Relaxed surfaces of Mn5Si3 (P63/mcm)

Miller indices refer to the conventional cell with roughly a = 6.8 Å, c = 4.7 Å. A slab's termination, or an adsorbate's site, needn't be the most stable one. Unless it was free, the lattice is the bulk crystal's, which may come from another functional.

A (31-40) slab (80 Mn and 48 Si atoms), relaxed in PBEsol:
128
Lattice="4.5666 0 0 0 24.1435 0 0 0 26.8795" pbc="T T F"
Si 3.425 0.66 7.135
Si 3.425 10.569 7.166
Mn 0.01 2.719 7.474
Mn 2.273 2.719 7.474
Mn 3.425 5.162 7.507
Mn 1.142 11.409 7.498
Si 3.425 21.182 7.476
Si 1.142 4.717 7.81
Mn 1.142 7.096 7.808
Mn 3.425 14.353 8.152
Si 1.142 0.89 8.283
Si 1.142 15.55 8.266
Mn 1.142 20.537 8.328
Mn 2.284 23.031 8.337
Mn 4.566 23.031 8.337
Si 3.425 7.328 8.499
Si 3.425 16.796 8.504
Mn 3.425 19.123 8.549
Mn 0.026 9.331 8.819
Mn 2.258 9.331 8.819
Mn 1.142 17.965 9.021
Mn 3.425 11.922 9.062
Si 3.425 3.612 9.232
Mn 1.142 13.455 9.389
Mn 3.425 1.318 9.498
Si 1.142 11.166 9.802
Mn 1.142 2.785 9.862
Mn 0.015 5.59 9.855
Mn 2.268 5.59 9.855
Mn 3.425 21.029 9.866
Si 1.142 7.664 10.103
Si 1.142 22.03 10.119
Si 3.425 13.746 10.437
Mn 2.286 15.807 10.417
Mn 4.564 15.807 10.417
Si 3.425 23.364 10.382
Mn 1.142 0.276 10.566
Mn 3.425 18.285 10.578
Si 3.425 10.198 10.699
Mn 3.425 7.92 11.043
Mn 1.142 19.893 10.98
Mn 3.425 3.372 11.432
Si 1.142 17.62 11.382
Mn 1.142 9.472 11.468
Si 1.142 4.429 11.602
Mn 0.002 12.08 11.613
Mn 2.282 12.08 11.613
Si 1.142 14.157 11.719
Si 3.425 5.788 11.928
Si 3.425 20.186 12.003
Mn 3.425 0.754 12.145
Mn 2.287 22.26 12.133
Mn 4.563 22.26 12.133
Mn 1.142 6.831 12.236
Si 3.425 16.636 12.356
Mn 1.142 2.312 12.547
Mn 3.425 14.404 12.753
Si 1.142 0.024 12.893
Mn 3.425 9.842 12.985
Mn 1.142 15.946 13.138
Mn 2.29 18.517 13.222
Mn 4.559 18.517 13.222
Si 1.142 10.887 13.257
Si 1.142 20.581 13.313
Si 3.425 2.586 13.568
Si 3.425 12.28 13.624
Mn 0.007 4.65 13.659
Mn 2.276 4.65 13.659
Mn 3.425 7.22 13.744
Mn 1.142 13.324 13.896
Si 3.425 23.143 13.989
Mn 1.142 8.762 14.128
Mn 3.425 20.855 14.334
Si 1.142 6.53 14.526
Mn 3.425 16.336 14.645
Mn 0.004 0.908 14.749
Mn 2.28 0.908 14.749
Mn 1.142 22.412 14.736
Si 1.142 2.982 14.878
Si 1.142 17.379 14.953
Si 3.425 9.01 15.162
Mn 2.285 11.087 15.268
Mn 4.565 11.087 15.268
Si 3.425 18.738 15.279
Mn 3.425 13.694 15.413
Mn 1.142 19.795 15.449
Si 3.425 5.546 15.499
Mn 1.142 15.246 15.838
Mn 3.425 3.273 15.902
Si 1.142 12.969 16.182
Mn 1.142 4.883 16.304
Mn 3.425 22.89 16.316
Si 1.142 9.421 16.444
Mn 0.002 7.359 16.464
Mn 2.281 7.359 16.464
Si 1.142 23.946 16.499
Si 3.425 1.136 16.763
Si 3.425 15.502 16.778
Mn 1.142 2.137 17.015
Mn 2.299 17.575 17.026
Mn 4.551 17.575 17.026
Mn 3.425 20.381 17.019
Si 3.425 12 17.079
Mn 1.142 21.849 17.384
Mn 3.425 9.711 17.493
Si 1.142 19.554 17.649
Mn 1.142 11.245 17.819
Mn 3.425 5.201 17.86
Mn 2.309 13.835 18.062
Mn 4.541 13.835 18.062
Mn 1.142 4.042 18.334
Si 1.142 6.37 18.376
Si 1.142 15.838 18.382
Mn 0.001 0.134 18.544
Mn 2.282 0.134 18.544
Mn 3.425 2.628 18.554
Si 3.425 7.616 18.616
Si 3.425 22.276 18.598
Mn 1.142 8.813 18.729
Mn 3.425 16.07 19.073
Si 3.425 18.449 19.071
Si 1.142 1.984 19.405
Mn 3.425 11.758 19.384
Mn 1.142 18.005 19.374
Mn 2.293 20.447 19.407
Mn 4.556 20.447 19.407
Si 1.142 12.598 19.715
Si 1.142 22.505 19.746

A (11-20) slab (40 Mn and 24 Si atoms), relaxed in PBEsol:
64
Lattice="4.5666 0 0 0 11.6028 0 0 0 27.3499" pbc="T T F"
Si 3.425 3.493 7.297
Si 3.425 8.109 7.297
Mn 3.425 5.801 7.679
Mn 1.142 4.385 7.866
Mn 1.142 7.217 7.866
Si 3.425 0 7.972
Mn 0.023 1.973 8.659
Mn 2.261 1.973 8.659
Mn 0.023 9.63 8.659
Mn 2.261 9.63 8.659
Si 1.142 0 9.196
Mn 3.425 4.381 9.511
Mn 3.425 7.221 9.511
Si 1.142 3.496 10.04
Si 1.142 8.107 10.04
Mn 1.142 5.801 10.268
Mn 3.425 0 10.464
Si 3.425 2.313 10.681
Si 3.425 9.289 10.681
Mn 1.142 1.345 11.171
Mn 1.142 10.257 11.171
Si 3.425 5.801 11.329
Mn 2.285 3.883 12.034
Mn 4.565 3.883 12.034
Mn 2.285 7.72 12.034
Mn 4.565 7.72 12.034
Mn 3.425 1.387 12.768
Si 1.142 5.801 12.755
Mn 3.425 10.216 12.768
Si 1.142 2.29 13.298
Si 1.142 9.312 13.298
Mn 1.142 0 13.53
Mn 3.425 5.801 13.819
Si 3.425 3.511 14.052
Si 3.425 8.092 14.052
Si 3.425 0 14.595
Mn 1.142 4.414 14.582
Mn 1.142 7.189 14.582
Mn 0.002 1.919 15.316
Mn 2.281 1.919 15.316
Mn 0.002 9.684 15.316
Mn 2.281 9.684 15.316
Si 1.142 0 16.021
Mn 3.425 4.456 16.179
Mn 3.425 7.147 16.179
Si 1.142 3.488 16.669
Si 1.142 8.115 16.669
Mn 1.142 5.801 16.886
Mn 3.425 0 17.082
Si 3.425 2.305 17.31
Si 3.425 9.298 17.31
Mn 1.142 1.42 17.839
Mn 1.142 10.183 17.839
Si 3.425 5.801 18.154
Mn 2.306 3.828 18.691
Mn 4.544 3.828 18.691
Mn 2.306 7.774 18.691
Mn 4.544 7.774 18.691
Si 1.142 5.801 19.378
Mn 3.425 1.416 19.484
Mn 3.425 10.187 19.484
Mn 1.142 0 19.671
Si 1.142 2.308 20.053
Si 1.142 9.295 20.053
